Relaxed structures from a DFT study of Al at the coincidence interface of Ir(111) with N-terminated TiN(111)

They can include metastable forms and reference structures, such as a clean host or a free molecule. Learned potentials proposed many of the starting structures, and made any amorphous part.

A periodic cell (AlIr92N52Ti39), relaxed in r2SCAN with the first 42 atoms held:
184
Lattice="10.8748 0 0 -5.4374 9.4178 0 0.0246 1.0838 21.7513" pbc="T T T"
Ti 7.55 0.943 17.796
Ti -0.409 1.743 17.827
Ti 2.505 2.425 17.762
Ti 5.468 3.04 17.786
Ti 0.479 4.67 17.812
Ti 3.389 5.272 17.8
Ti 1.255 7.512 17.805
Ti 4.16 8.182 17.803
Ti -3.866 8.955 17.81
Ti -0.899 9.644 17.826
Ti 8.428 3.881 17.874
Ti 6.262 5.952 17.871
Ti -1.74 6.808 17.893
N 5.825 1.366 18.747
N 0.884 2.955 18.691
N 3.794 3.553 18.684
N -2.586 10.158 18.69
N 8.801 2.199 18.814
N 6.695 4.219 18.769
N -1.159 5.136 18.775
N 1.765 5.807 18.752
N 4.616 6.474 18.802
N -3.465 7.292 18.777
N -0.461 7.974 18.8
N 5.375 9.483 18.754
N 2.506 8.688 18.97
Ir 9.23 3.09 20.644
Ir 5.172 5.687 20.643
Ir -1.414 7.909 20.645
Ir 1.109 3.146 20.675
Ir 3.842 3.274 20.67
Ir 6.533 3.368 20.664
Ir -0.319 5.431 20.665
Ir 2.393 5.567 20.666
Ir 1.184 7.924 20.712
Ir 3.858 7.929 20.713
Ir 6.763 7.881 20.669
Ir 2.51 10.25 20.707
Ir 5.287 10.157 20.667
Ir -2.848 10.258 20.674
Ir -0.138 10.369 20.663
Ir 7.953 5.562 20.823
Ir -0.231 1.31 1.113
Ir 2.492 1.342 1.104
Ir 7.89 1.319 1.108
Ir 5.185 1.368 1.111
Ir -1.599 3.646 1.149
Ir 1.109 3.663 1.113
Ir 3.825 3.707 1.113
Ir 6.525 3.72 1.15
Ir -0.201 6.03 1.115
Ir 2.485 6.032 1.143
Ir 5.219 6.076 1.107
Ir -4.26 8.402 1.113
Ir -1.558 8.413 1.119
Ir 1.124 8.413 1.148
Ir 3.864 8.394 1.135
Ir -2.894 6.066 1.154
Ir 9.284 0.546 3.325
Ir 1.126 0.56 3.334
Ir 3.835 0.563 3.348
Ir 6.563 0.556 3.328
Ir -0.239 2.903 3.337
Ir 2.479 2.911 3.343
Ir 5.208 2.906 3.347
Ir 7.923 2.9 3.336
Ir 1.137 5.261 3.336
Ir 3.863 5.27 3.34
Ir 6.579 5.258 3.339
Ir 2.501 7.613 3.336
Ir 5.223 7.619 3.316
Ir -1.588 5.253 3.364
Ir -2.947 7.615 3.353
Ir -0.223 7.62 3.366
Ir 6.556 2.106 5.546
Ir 1.132 2.128 5.572
Ir 3.842 2.133 5.564
Ir 9.282 2.116 5.567
Ir -0.214 4.478 5.561
Ir 2.505 4.492 5.552
Ir 5.227 4.47 5.569
Ir 7.935 4.464 5.58
Ir -1.582 6.831 5.563
Ir 1.139 6.84 5.564
Ir 3.859 6.832 5.558
Ir 6.575 6.82 5.556
Ir -2.962 9.192 5.569
Ir -0.25 9.194 5.569
Ir 2.482 9.188 5.563
Ir 5.201 9.184 5.559
Ir -0.25 1.337 7.779
Ir 7.892 1.329 7.77
Ir 2.445 1.379 7.814
Ir 5.151 1.364 7.783
Ir -1.556 3.674 7.792
Ir 3.894 3.71 7.761
Ir 6.571 3.67 7.85
Ir 1.205 3.757 7.788
Ir -2.93 6.008 7.766
Ir 5.202 5.995 7.772
Ir -0.207 6.075 7.786
Ir 2.532 6.098 7.779
Ir -4.351 8.367 7.787
Ir -1.648 8.41 7.795
Ir 1.102 8.442 7.783
Ir 3.854 8.414 7.772
Ir 6.383 0.713 9.93
Ir 8.222 2.671 9.94
Ir 0.03 2.93 9.945
Ir 2.78 3.148 9.938
Ir -1.49 5.212 9.934
Ir 1.275 5.411 9.928
Ir 5.092 7.359 9.939
Ir -3.053 7.502 9.928
Ir -0.298 7.697 9.937
Ir 2.491 7.886 9.938
Ir 3.598 0.58 9.975
Al 6.768 5 9.982
Ir -4.628 9.798 9.964
N 3.731 3.618 11.676
N 4.644 6.526 11.724
N 5.908 1.404 11.757
N 8.749 2.158 11.79
N 0.768 2.867 11.811
N 6.639 4.448 11.785
N 1.652 5.756 11.848
N 2.556 8.674 11.764
N 5.432 9.449 11.757
N 2.968 0.667 11.862
N -1.3 5.085 11.913
N -3.32 7.247 11.896
N -0.384 7.923 11.906
Ti 4.227 1.92 12.619
Ti 7.077 2.696 12.668
Ti 2.064 4.042 12.685
Ti 4.941 4.837 12.703
Ti 2.936 6.985 12.716
Ti 1.265 1.163 12.763
Ti -0.89 3.358 12.774
Ti 7.904 5.573 12.828
Ti 0 6.227 12.797
Ti 5.851 7.746 12.751
Ti -2.037 8.42 12.805
Ti 0.899 9.154 12.774
Ti 3.774 9.902 12.798
N 5.43 3.125 14.036
N 7.528 0.956 14.072
N -0.431 1.694 14.084
N 2.505 2.416 14.06
N 8.343 3.857 14.106
N 0.409 4.584 14.115
N 3.357 5.307 14.056
N 6.267 6.039 14.114
N 1.272 7.479 14.106
N 4.191 8.201 14.069
N -3.772 8.932 14.112
N -0.829 9.651 14.098
N -1.677 6.757 14.158
Ti 3.773 3.615 15.231
Ti 5.86 1.408 15.253
Ti 8.741 2.156 15.293
Ti 0.798 2.904 15.265
Ti 6.684 4.33 15.299
Ti -1.263 5.082 15.339
Ti 1.727 5.798 15.276
Ti 4.619 6.544 15.287
Ti -3.37 7.26 15.328
Ti -0.392 7.944 15.328
Ti 2.527 8.676 15.294
Ti 5.402 9.442 15.292
Ti -2.506 10.143 15.262
N 1.242 1.214 16.448
N 4.181 1.916 16.433
N 2.106 4.105 16.438
N 7.107 2.635 16.483
N -0.842 3.384 16.484
N 5.019 4.814 16.462
N 7.937 5.548 16.526
N 0.016 6.287 16.498
N 2.932 7.003 16.5
N 5.832 7.729 16.497
N -2.096 8.45 16.485
N 0.846 9.168 16.498
N 3.753 9.897 16.506

A periodic cell (AlIr93N52Ti39), relaxed in r2SCAN with the first 42 atoms held:
185
Lattice="10.8748 0 0 -5.4374 9.4178 0 0.0246 1.0838 21.7513" pbc="T T T"
Ti 7.55 0.943 17.796
Ti -0.409 1.743 17.827
Ti 2.505 2.425 17.762
Ti 5.468 3.04 17.786
Ti 0.479 4.67 17.812
Ti 3.389 5.272 17.8
Ti 1.255 7.512 17.805
Ti 4.16 8.182 17.803
Ti -3.866 8.955 17.81
Ti -0.899 9.644 17.826
Ti 8.428 3.881 17.874
Ti 6.262 5.952 17.871
Ti -1.74 6.808 17.893
N 5.825 1.366 18.747
N 0.884 2.955 18.691
N 3.794 3.553 18.684
N -2.586 10.158 18.69
N 8.801 2.199 18.814
N 6.695 4.219 18.769
N -1.159 5.136 18.775
N 1.765 5.807 18.752
N 4.616 6.474 18.802
N -3.465 7.292 18.777
N -0.461 7.974 18.8
N 5.375 9.483 18.754
N 2.506 8.688 18.97
Ir 9.23 3.09 20.644
Ir 5.172 5.687 20.643
Ir -1.414 7.909 20.645
Ir 1.109 3.146 20.675
Ir 3.842 3.274 20.67
Ir 6.533 3.368 20.664
Ir -0.319 5.431 20.665
Ir 2.393 5.567 20.666
Ir 1.184 7.924 20.712
Ir 3.858 7.929 20.713
Ir 6.763 7.881 20.669
Ir 2.51 10.25 20.707
Ir 5.287 10.157 20.667
Ir -2.848 10.258 20.674
Ir -0.138 10.369 20.663
Ir 7.953 5.562 20.823
Ir -0.23 1.31 1.113
Ir 2.491 1.34 1.101
Ir 7.891 1.319 1.105
Ir 5.185 1.37 1.108
Ir -1.6 3.644 1.148
Ir 1.11 3.661 1.113
Ir 3.825 3.706 1.114
Ir 6.525 3.719 1.148
Ir -0.197 6.026 1.11
Ir 2.487 6.028 1.141
Ir 5.219 6.075 1.107
Ir -4.259 8.4 1.109
Ir -1.558 8.414 1.118
Ir 1.126 8.407 1.138
Ir 3.867 8.395 1.133
Ir -2.894 6.065 1.151
Ir 9.287 0.546 3.326
Ir 1.129 0.557 3.331
Ir 3.84 0.56 3.34
Ir 6.568 0.551 3.317
Ir -0.238 2.903 3.334
Ir 2.48 2.909 3.339
Ir 5.214 2.903 3.347
Ir 7.924 2.898 3.337
Ir 1.138 5.261 3.336
Ir 3.862 5.273 3.339
Ir 6.579 5.259 3.334
Ir -0.218 7.621 3.349
Ir 2.5 7.617 3.324
Ir 5.224 7.62 3.316
Ir -1.587 5.253 3.358
Ir -2.945 7.612 3.351
Ir 3.843 2.117 5.547
Ir 2.503 4.488 5.548
Ir 1.137 2.125 5.569
Ir 6.556 2.114 5.558
Ir 9.287 2.118 5.561
Ir -0.21 4.476 5.56
Ir 5.216 4.466 5.556
Ir 7.939 4.466 5.569
Ir -1.577 6.83 5.552
Ir 1.139 6.84 5.552
Ir 3.867 6.833 5.558
Ir 6.581 6.824 5.555
Ir -2.954 9.189 5.562
Ir -0.241 9.188 5.557
Ir 2.49 9.188 5.561
Ir 5.208 9.186 5.557
Ir -0.251 1.342 7.775
Ir 7.913 1.315 7.778
Ir 2.451 1.366 7.807
Ir 5.157 1.353 7.778
Ir 6.582 3.636 7.785
Ir -1.554 3.676 7.779
Ir 1.189 3.736 7.778
Ir 3.881 3.687 7.751
Ir -2.921 6.011 7.772
Ir 5.234 5.975 7.769
Ir -0.193 6.071 7.778
Ir 2.538 6.09 7.758
Ir -4.347 8.379 7.786
Ir -1.63 8.405 7.783
Ir 1.114 8.437 7.774
Ir 3.86 8.417 7.767
Ir 6.389 0.711 9.935
Ir 8.142 2.73 9.943
Ir -0.044 2.947 9.944
Ir 2.667 3.05 9.946
Ir 6.669 5.064 9.917
Ir -1.487 5.229 9.94
Ir 1.281 5.417 9.932
Ir 5.145 7.42 9.938
Ir -3.027 7.523 9.938
Ir -0.265 7.7 9.939
Ir 2.499 7.888 9.929
Ir 3.621 0.551 9.969
Ir -4.581 9.861 9.959
Al 3.996 5.155 10.145
N 3.751 3.691 11.652
N 4.569 6.492 11.729
N 5.437 9.449 11.745
N 5.904 1.422 11.753
N 8.748 2.168 11.775
N 0.771 2.868 11.804
N 6.644 4.41 11.82
N 2.553 8.677 11.771
N 2.979 0.681 11.865
N -1.294 5.085 11.91
N 1.654 5.753 11.875
N -3.324 7.279 11.897
N -0.378 7.927 11.907
Ti 4.236 1.95 12.607
Ti 7.096 2.704 12.704
Ti 2.043 4.043 12.719
Ti 5.822 7.732 12.744
Ti 1.267 1.16 12.764
Ti -0.886 3.356 12.784
Ti 4.994 4.842 12.836
Ti 7.903 5.579 12.785
Ti -0.003 6.232 12.806
Ti 2.9 7.01 12.775
Ti -2.035 8.433 12.803
Ti 0.891 9.172 12.77
Ti 3.774 9.911 12.778
N 7.53 0.958 14.076
N -0.431 1.694 14.079
N 2.508 2.422 14.056
N 5.429 3.123 14.053
N 8.35 3.862 14.112
N 0.408 4.584 14.117
N 3.345 5.312 14.086
N 6.26 6.04 14.107
N 1.263 7.487 14.115
N 4.189 8.206 14.07
N -3.777 8.932 14.105
N -0.828 9.659 14.095
N -1.677 6.758 14.153
Ti 3.766 3.619 15.245
Ti 5.855 1.425 15.252
Ti 8.744 2.152 15.297
Ti 0.797 2.902 15.269
Ti 6.695 4.333 15.313
Ti -1.265 5.081 15.332
Ti 1.727 5.798 15.291
Ti 4.611 6.545 15.302
Ti -3.373 7.253 15.316
Ti -0.385 7.951 15.327
Ti 2.524 8.683 15.299
Ti 5.402 9.443 15.285
Ti -2.504 10.144 15.261
N 1.242 1.212 16.446
N 4.179 1.913 16.437
N 2.103 4.103 16.447
N 7.111 2.634 16.489
N -0.842 3.385 16.484
N 5.022 4.816 16.47
N 7.94 5.551 16.529
N 0.01 6.29 16.499
N 2.93 7.007 16.508
N 5.833 7.732 16.497
N -2.1 8.451 16.481
N 0.843 9.171 16.5
N 3.754 9.9 16.508

A periodic cell (AlIr93N52Ti39), relaxed in r2SCAN with the first 42 atoms held:
185
Lattice="10.8748 0 0 -5.4374 9.4178 0 0.0246 1.0838 21.7513" pbc="T T T"
Ti 7.55 0.943 17.796
Ti -0.409 1.743 17.827
Ti 2.505 2.425 17.762
Ti 5.468 3.04 17.786
Ti 0.479 4.67 17.812
Ti 3.389 5.272 17.8
Ti 1.255 7.512 17.805
Ti 4.16 8.182 17.803
Ti -3.866 8.955 17.81
Ti -0.899 9.644 17.826
Ti 8.428 3.881 17.874
Ti 6.262 5.952 17.871
Ti -1.74 6.808 17.893
N 5.825 1.366 18.747
N 0.884 2.955 18.691
N 3.794 3.553 18.684
N -2.586 10.158 18.69
N 8.801 2.199 18.814
N 6.695 4.219 18.769
N -1.159 5.136 18.775
N 1.765 5.807 18.752
N 4.616 6.474 18.802
N -3.465 7.292 18.777
N -0.461 7.974 18.8
N 5.375 9.483 18.754
N 2.506 8.688 18.97
Ir 9.23 3.09 20.644
Ir 5.172 5.687 20.643
Ir -1.414 7.909 20.645
Ir 1.109 3.146 20.675
Ir 3.842 3.274 20.67
Ir 6.533 3.368 20.664
Ir -0.319 5.431 20.665
Ir 2.393 5.567 20.666
Ir 1.184 7.924 20.712
Ir 3.858 7.929 20.713
Ir 6.763 7.881 20.669
Ir 2.51 10.25 20.707
Ir 5.287 10.157 20.667
Ir -2.848 10.258 20.674
Ir -0.138 10.369 20.663
Ir 7.953 5.562 20.823
Ir -0.239 1.308 1.112
Ir 2.484 1.34 1.103
Ir 7.882 1.316 1.107
Ir 5.178 1.368 1.11
Ir -1.608 3.641 1.146
Ir 1.101 3.661 1.11
Ir 3.816 3.703 1.115
Ir 6.516 3.717 1.147
Ir -0.206 6.025 1.111
Ir 2.477 6.027 1.139
Ir 5.21 6.073 1.106
Ir -4.268 8.399 1.111
Ir -1.566 8.413 1.117
Ir 1.116 8.404 1.138
Ir 3.858 8.392 1.133
Ir -2.903 6.063 1.152
Ir 6.552 0.547 3.318
Ir 9.271 0.543 3.326
Ir 1.111 0.555 3.331
Ir 3.822 0.557 3.346
Ir -0.256 2.901 3.332
Ir 2.462 2.906 3.338
Ir 5.196 2.9 3.347
Ir 7.908 2.895 3.336
Ir 1.12 5.259 3.332
Ir 3.845 5.27 3.34
Ir 6.562 5.256 3.332
Ir 2.486 7.613 3.326
Ir 5.206 7.615 3.318
Ir -1.604 5.253 3.355
Ir -2.964 7.611 3.351
Ir -0.233 7.618 3.351
Ir 2.471 4.486 5.541
Ir 1.107 2.124 5.564
Ir 3.815 2.123 5.555
Ir 6.535 2.108 5.556
Ir 9.262 2.112 5.561
Ir -0.237 4.476 5.556
Ir 5.191 4.465 5.554
Ir 7.92 4.467 5.562
Ir -1.604 6.829 5.552
Ir 1.117 6.835 5.561
Ir 3.838 6.821 5.565
Ir 6.555 6.816 5.557
Ir -2.981 9.19 5.565
Ir -0.262 9.18 5.553
Ir 2.467 9.18 5.563
Ir 5.182 9.178 5.556
Ir -0.285 1.329 7.772
Ir 5.126 1.341 7.754
Ir 7.894 1.307 7.775
Ir 2.403 1.365 7.804
Ir 6.553 3.646 7.757
Ir -1.58 3.666 7.776
Ir 1.163 3.743 7.784
Ir 3.842 3.7 7.763
Ir -2.961 5.999 7.782
Ir 5.194 5.975 7.776
Ir -0.235 6.073 7.776
Ir 2.505 6.08 7.782
Ir -4.366 8.369 7.777
Ir -1.661 8.401 7.779
Ir 1.091 8.438 7.787
Ir 3.838 8.392 7.776
Ir 6.362 0.708 9.94
Ir 8.125 2.711 9.946
Ir -0.082 2.919 9.939
Ir 2.615 3.107 9.948
Ir 6.645 5.039 9.943
Ir -1.524 5.222 9.94
Ir 1.196 5.406 9.929
Ir 5.097 7.346 9.945
Ir -3.058 7.524 9.941
Ir -0.302 7.713 9.935
Ir 2.486 7.842 9.936
Ir 3.572 0.567 9.952
Ir -4.646 9.8 9.954
Al 5.132 2.978 10.085
N 3.852 3.555 11.613
N 4.638 6.578 11.747
N 5.894 1.479 11.781
N 8.773 2.167 11.779
N 0.82 2.871 11.771
N 1.685 5.754 11.832
N 2.568 8.683 11.757
N 5.457 9.462 11.77
N 3.021 0.696 11.879
N 6.69 4.384 11.858
N -1.272 5.082 11.907
N -3.302 7.286 11.904
N -0.363 7.927 11.907
Ti 2.155 4.04 12.638
Ti 1.308 1.174 12.74
Ti 5.009 4.912 12.671
Ti 2.94 7.008 12.732
Ti 0.902 9.185 12.745
Ti 4.26 1.895 12.834
Ti 7.154 2.694 12.784
Ti -0.835 3.357 12.781
Ti 7.94 5.588 12.796
Ti 0.037 6.223 12.793
Ti 5.868 7.776 12.78
Ti -2.012 8.44 12.795
Ti 3.786 9.917 12.783
N 3.379 5.3 14.045
N 7.545 0.956 14.082
N -0.408 1.699 14.078
N 2.528 2.429 14.057
N 5.46 3.131 14.086
N 8.384 3.866 14.12
N 0.436 4.589 14.099
N 6.277 6.045 14.104
N 1.288 7.483 14.099
N 4.202 8.215 14.074
N -3.753 8.941 14.116
N -0.801 9.644 14.111
N -1.666 6.756 14.154
Ti 0.843 2.911 15.245
Ti 3.801 3.633 15.241
Ti 5.889 1.403 15.294
Ti 8.771 2.164 15.31
Ti 6.685 4.323 15.302
Ti -1.263 5.075 15.33
Ti 1.724 5.797 15.278
Ti 4.626 6.545 15.286
Ti -3.357 7.251 15.324
Ti -0.38 7.963 15.316
Ti 2.544 8.678 15.288
Ti 5.411 9.455 15.29
Ti -2.504 10.137 15.284
N 4.191 1.917 16.443
N 2.119 4.112 16.438
N 1.252 1.217 16.451
N 7.127 2.638 16.497
N -0.828 3.388 16.482
N 5.031 4.825 16.471
N 7.953 5.556 16.527
N 0.031 6.284 16.49
N 2.939 7.004 16.497
N 5.84 7.732 16.492
N -2.092 8.445 16.488
N 0.855 9.163 16.508
N 3.765 9.899 16.509

A periodic cell (AlIr92N52Ti39), relaxed in r2SCAN with the first 42 atoms held:
184
Lattice="10.8748 0 0 -5.4374 9.4178 0 0.0246 1.0838 21.7513" pbc="T T T"
Ti 7.55 0.943 17.796
Ti -0.409 1.743 17.827
Ti 2.505 2.425 17.762
Ti 5.468 3.04 17.786
Ti 0.479 4.67 17.812
Ti 3.389 5.272 17.8
Ti 1.255 7.512 17.805
Ti 4.16 8.182 17.803
Ti -3.866 8.955 17.81
Ti -0.899 9.644 17.826
Ti 8.428 3.881 17.874
Ti 6.262 5.952 17.871
Ti -1.74 6.808 17.893
N 5.825 1.366 18.747
N 0.884 2.955 18.691
N 3.794 3.553 18.684
N -2.586 10.158 18.69
N 8.801 2.199 18.814
N 6.695 4.219 18.769
N -1.159 5.136 18.775
N 1.765 5.807 18.752
N 4.616 6.474 18.802
N -3.465 7.292 18.777
N -0.461 7.974 18.8
N 5.375 9.483 18.754
N 2.506 8.688 18.97
Ir 9.23 3.09 20.644
Ir 5.172 5.687 20.643
Ir -1.414 7.909 20.645
Ir 1.109 3.146 20.675
Ir 3.842 3.274 20.67
Ir 6.533 3.368 20.664
Ir -0.319 5.431 20.665
Ir 2.393 5.567 20.666
Ir 1.184 7.924 20.712
Ir 3.858 7.929 20.713
Ir 6.763 7.881 20.669
Ir 2.51 10.25 20.707
Ir 5.287 10.157 20.667
Ir -2.848 10.258 20.674
Ir -0.138 10.369 20.663
Ir 7.953 5.562 20.823
Ir -0.227 1.31 1.113
Ir 2.496 1.342 1.104
Ir 7.894 1.322 1.108
Ir 5.191 1.374 1.111
Ir -1.598 3.646 1.15
Ir 1.113 3.663 1.112
Ir 3.83 3.707 1.116
Ir -0.194 6.029 1.111
Ir 2.49 6.031 1.14
Ir 5.224 6.076 1.108
Ir -4.257 8.402 1.109
Ir -1.553 8.416 1.116
Ir 1.129 8.411 1.139
Ir 3.87 8.396 1.134
Ir 6.532 3.722 1.153
Ir -2.89 6.067 1.153
Ir 9.293 0.548 3.326
Ir 1.132 0.564 3.335
Ir 3.844 0.564 3.347
Ir 6.573 0.551 3.322
Ir -0.23 2.907 3.33
Ir 2.489 2.916 3.335
Ir 7.934 2.897 3.349
Ir 1.145 5.266 3.336
Ir 3.87 5.276 3.339
Ir 6.586 5.267 3.34
Ir -2.938 7.62 3.348
Ir 2.507 7.619 3.328
Ir 5.228 7.624 3.316
Ir 5.22 2.901 3.356
Ir -1.579 5.259 3.358
Ir -0.21 7.626 3.354
Ir 2.512 4.497 5.545
Ir 6.58 6.817 5.541
Ir 1.15 2.132 5.561
Ir 3.853 2.135 5.564
Ir 6.57 2.119 5.569
Ir 9.295 2.12 5.557
Ir -0.202 4.483 5.557
Ir 5.228 4.466 5.552
Ir 7.954 4.472 5.57
Ir -1.573 6.839 5.55
Ir 1.15 6.847 5.563
Ir 3.874 6.836 5.568
Ir -2.955 9.196 5.563
Ir -0.234 9.196 5.564
Ir 2.503 9.192 5.567
Ir 5.214 9.192 5.572
Ir 7.932 1.32 7.779
Ir -0.205 1.351 7.8
Ir 2.485 1.394 7.783
Ir 5.174 1.369 7.797
Ir -1.535 3.666 7.776
Ir 3.898 3.719 7.76
Ir 6.596 3.655 7.793
Ir 1.21 3.75 7.777
Ir -2.921 6.031 7.766
Ir 5.246 5.985 7.761
Ir -0.203 6.083 7.773
Ir 2.543 6.099 7.782
Ir -4.325 8.388 7.769
Ir -1.634 8.428 7.788
Ir 1.121 8.449 7.781
Ir 3.888 8.415 7.801
Ir 6.419 0.716 9.934
Ir 8.184 2.704 9.949
Ir 0.02 2.957 9.924
Ir 2.742 3.125 9.931
Ir 6.715 5.063 9.935
Ir -1.496 5.221 9.938
Ir 1.236 5.425 9.934
Ir -3.046 7.537 9.931
Ir -0.299 7.724 9.934
Ir 2.487 7.862 9.935
Ir 3.553 0.562 9.969
Ir 5.047 7.249 9.967
Al -4.868 9.676 9.989
N 5.898 1.398 11.747
N 3.71 3.6 11.662
N 2.883 0.686 11.849
N 8.749 2.15 11.786
N 0.768 2.815 11.798
N 6.649 4.398 11.801
N 1.637 5.753 11.85
N 4.608 6.535 11.771
N 2.552 8.665 11.768
N 5.436 9.454 11.78
N -1.305 5.079 11.914
N -3.336 7.271 11.891
N -0.396 7.924 11.904
Ti 4.211 1.899 12.595
Ti 7.08 2.685 12.701
Ti 2.045 4.031 12.674
Ti 4.928 4.819 12.655
Ti 2.909 6.982 12.742
Ti -0.881 3.351 12.769
Ti 7.895 5.574 12.813
Ti -0.014 6.23 12.806
Ti 5.837 7.748 12.756
Ti -2.054 8.437 12.786
Ti 0.888 9.152 12.768
Ti 3.764 9.904 12.783
Ti 1.25 1.179 12.887
N 5.42 3.117 14.036
N 7.519 0.946 14.075
N -0.448 1.691 14.094
N 2.496 2.415 14.063
N 8.339 3.856 14.108
N 0.402 4.575 14.111
N 3.351 5.297 14.057
N 6.257 6.033 14.111
N -1.688 6.757 14.148
N 1.261 7.475 14.107
N 4.181 8.202 14.081
N -3.781 8.921 14.123
N -0.842 9.654 14.086
Ti 3.758 3.598 15.21
Ti 5.856 1.404 15.255
Ti 8.742 2.152 15.29
Ti 0.788 2.911 15.283
Ti 6.675 4.335 15.297
Ti -1.279 5.077 15.332
Ti 1.71 5.794 15.283
Ti 4.614 6.524 15.289
Ti -3.371 7.268 15.32
Ti -0.398 7.942 15.321
Ti 2.515 8.672 15.299
Ti 5.388 9.433 15.306
Ti -2.508 10.134 15.277
N 4.18 1.914 16.436
N 2.103 4.104 16.44
N 1.238 1.212 16.454
N 7.098 2.632 16.48
N -0.85 3.386 16.488
N 5.019 4.814 16.46
N 7.933 5.542 16.524
N 0.011 6.284 16.496
N 2.928 6.997 16.498
N 5.826 7.723 16.497
N -2.099 8.446 16.489
N 0.839 9.166 16.499
N 3.746 9.895 16.511

A periodic cell (AlIr92N52Ti39), relaxed in r2SCAN with the first 42 atoms held:
184
Lattice="10.8748 0 0 -5.4374 9.4178 0 0.0246 1.0838 21.7513" pbc="T T T"
Ti 7.55 0.943 17.796
Ti -0.409 1.743 17.827
Ti 2.505 2.425 17.762
Ti 5.468 3.04 17.786
Ti 0.479 4.67 17.812
Ti 3.389 5.272 17.8
Ti 1.255 7.512 17.805
Ti 4.16 8.182 17.803
Ti -3.866 8.955 17.81
Ti -0.899 9.644 17.826
Ti 8.428 3.881 17.874
Ti 6.262 5.952 17.871
Ti -1.74 6.808 17.893
N 5.825 1.366 18.747
N 0.884 2.955 18.691
N 3.794 3.553 18.684
N -2.586 10.158 18.69
N 8.801 2.199 18.814
N 6.695 4.219 18.769
N -1.159 5.136 18.775
N 1.765 5.807 18.752
N 4.616 6.474 18.802
N -3.465 7.292 18.777
N -0.461 7.974 18.8
N 5.375 9.483 18.754
N 2.506 8.688 18.97
Ir 9.23 3.09 20.644
Ir 5.172 5.687 20.643
Ir -1.414 7.909 20.645
Ir 1.109 3.146 20.675
Ir 3.842 3.274 20.67
Ir 6.533 3.368 20.664
Ir -0.319 5.431 20.665
Ir 2.393 5.567 20.666
Ir 1.184 7.924 20.712
Ir 3.858 7.929 20.713
Ir 6.763 7.881 20.669
Ir 2.51 10.25 20.707
Ir 5.287 10.157 20.667
Ir -2.848 10.258 20.674
Ir -0.138 10.369 20.663
Ir 7.953 5.562 20.823
Ir -0.235 1.31 1.113
Ir 2.489 1.34 1.101
Ir 7.888 1.319 1.107
Ir 5.183 1.368 1.11
Ir 1.107 3.661 1.111
Ir 3.822 3.704 1.113
Ir 6.524 3.72 1.147
Ir -0.202 6.026 1.112
Ir 2.483 6.028 1.139
Ir 5.218 6.075 1.108
Ir -4.261 8.399 1.112
Ir -1.562 8.412 1.118
Ir 1.123 8.406 1.139
Ir 3.865 8.393 1.134
Ir -1.605 3.647 1.151
Ir -2.901 6.062 1.156
Ir 6.562 0.548 3.321
Ir 9.279 0.543 3.327
Ir 1.121 0.556 3.327
Ir 3.834 0.557 3.339
Ir -0.245 2.901 3.327
Ir 2.473 2.908 3.339
Ir 5.206 2.898 3.343
Ir 7.92 2.893 3.341
Ir 1.133 5.263 3.33
Ir 3.857 5.272 3.333
Ir 6.574 5.254 3.34
Ir 2.497 7.615 3.329
Ir 5.218 7.618 3.318
Ir -1.587 5.25 3.371
Ir -2.95 7.615 3.361
Ir -0.219 7.621 3.354
Ir 2.498 4.485 5.541
Ir 5.225 4.473 5.536
Ir -1.585 6.829 5.549
Ir 1.125 2.125 5.559
Ir 3.829 2.124 5.553
Ir 6.546 2.116 5.566
Ir 9.28 2.114 5.563
Ir -0.215 4.478 5.562
Ir 7.936 4.461 5.579
Ir 1.137 6.835 5.569
Ir 3.857 6.822 5.567
Ir 6.572 6.817 5.563
Ir -2.965 9.186 5.563
Ir -0.252 9.192 5.566
Ir 2.48 9.184 5.563
Ir 5.197 9.179 5.557
Ir 3.857 3.705 7.74
Ir -0.255 1.341 7.778
Ir 7.9 1.314 7.777
Ir 2.44 1.357 7.771
Ir 5.132 1.365 7.79
Ir 6.562 3.646 7.794
Ir -1.551 3.658 7.785
Ir 1.183 3.738 7.762
Ir -2.931 6.008 7.775
Ir 5.224 5.968 7.782
Ir -0.214 6.069 7.777
Ir 2.529 6.073 7.79
Ir -4.356 8.374 7.778
Ir -1.647 8.409 7.787
Ir 1.102 8.434 7.78
Ir 3.854 8.401 7.774
Ir 6.375 0.723 9.935
Ir 8.16 2.699 9.948
Ir 0.043 2.922 9.937
Ir 6.701 5.059 9.936
Ir -1.488 5.206 9.937
Ir 1.23 5.409 9.931
Ir 5.086 7.34 9.945
Ir -3.056 7.524 9.941
Ir -0.292 7.71 9.932
Ir 2.489 7.886 9.934
Ir 3.57 0.582 9.95
Al 2.966 3.202 9.989
Ir -4.637 9.806 9.959
N 3.7 3.599 11.705
N 4.622 6.562 11.746
N 5.91 1.412 11.767
N 8.755 2.159 11.775
N 0.807 2.89 11.812
N 6.659 4.401 11.807
N 1.65 5.748 11.849
N 2.557 8.677 11.765
N 5.44 9.46 11.766
N 2.974 0.721 11.858
N -1.295 5.087 11.91
N -3.316 7.278 11.898
N -0.381 7.931 11.902
Ti 4.954 4.861 12.639
Ti 4.249 1.927 12.655
Ti 7.101 2.693 12.717
Ti 2.924 6.992 12.726
Ti 1.268 1.187 12.751
Ti -0.872 3.358 12.759
Ti 2.058 4.069 12.761
Ti 7.908 5.585 12.814
Ti 0 6.236 12.803
Ti 5.85 7.766 12.768
Ti -2.033 8.45 12.789
Ti 0.899 9.162 12.769
Ti 3.77 9.91 12.792
N 7.532 0.956 14.079
N -0.428 1.701 14.083
N 2.504 2.418 14.087
N 5.436 3.13 14.054
N 8.354 3.86 14.11
N 0.41 4.585 14.119
N 3.366 5.308 14.059
N 6.266 6.041 14.104
N -1.678 6.765 14.147
N 1.272 7.48 14.108
N 4.19 8.21 14.075
N -3.77 8.941 14.111
N -0.825 9.658 14.098
Ti 3.788 3.621 15.234
Ti 5.867 1.402 15.268
Ti 8.745 2.16 15.297
Ti 0.801 2.904 15.274
Ti 6.687 4.337 15.299
Ti -1.261 5.076 15.329
Ti 1.717 5.808 15.296
Ti 4.617 6.539 15.278
Ti -3.361 7.259 15.325
Ti -0.392 7.951 15.323
Ti 2.531 8.678 15.294
Ti 5.404 9.444 15.293
Ti -2.509 10.146 15.268
N 4.185 1.919 16.436
N 2.11 4.108 16.442
N 1.243 1.215 16.452
N 7.111 2.637 16.485
N -0.841 3.387 16.487
N 5.024 4.817 16.464
N 7.938 5.553 16.524
N 0.018 6.288 16.498
N 2.935 7.004 16.502
N 5.835 7.731 16.492
N -2.097 8.45 16.485
N 0.846 9.169 16.502
N 3.756 9.899 16.507
